Relaxed crystal structures

Mn4Ni (I4/m), relaxed in r2SCAN:
{"group": "I4/m", "cell": {"a": 6.758, "c": 3.013}, "sites": [["Ni", "2a", 0, 0, 0], ["Mn", "8h", 0.2098, 0.4082, 0]]}

Mn2NiAu (I4/mmm), relaxed in r2SCAN:
{"group": "I4/mmm", "cell": {"a": 4.58, "c": 5.478}, "sites": [["Mn", "4d", 0, 0.5, 0.25], ["Ni", "2a", 0, 0, 0], ["Au", "2b", 0, 0, 0.5]]}

Sc2Mn3Ni (R-3m), relaxed in r2SCAN:
{"group": "R-3m", "cell": {"a": 5.128, "c": 12.625}, "sites": [["Ni", "3a", 0, 0, 0], ["Mn", "9d", 0.5, 0, 0.5], ["Sc", "6c", 0, 0, 0.3741]]}

NiMnTe (F-43m), relaxed in r2SCAN:
{"group": "F-43m", "cell": {"a": 5.99}, "sites": [["Mn", "4a", 0, 0, 0], ["Te", "4b", 0.5, 0.5, 0.5], ["Ni", "4c", 0.25, 0.25, 0.25]]}

Mn2NiSb (F-43m), relaxed in r2SCAN:
{"group": "F-43m", "cell": {"a": 6.185}, "sites": [["Sb", "4a", 0, 0, 0], ["Mn", "4b", 0.5, 0.5, 0.5], ["Mn", "4c", 0.25, 0.25, 0.25], ["Ni", "4d", 0.75, 0.75, 0.75]]}

Mn2NiSb (Pmn21), relaxed in r2SCAN:
{"group": "Pmn2_1", "cell": {"a": 4.458, "b": 4.835, "c": 5.57}, "sites": [["Mn", "2a", 0, 0.1505, 0], ["Mn", "2a", 0, 0.6947, 0.2554], ["Ni", "2a", 0, 0.1641, 0.4941], ["Sb", "2a", 0, 0.6647, 0.7538]]}
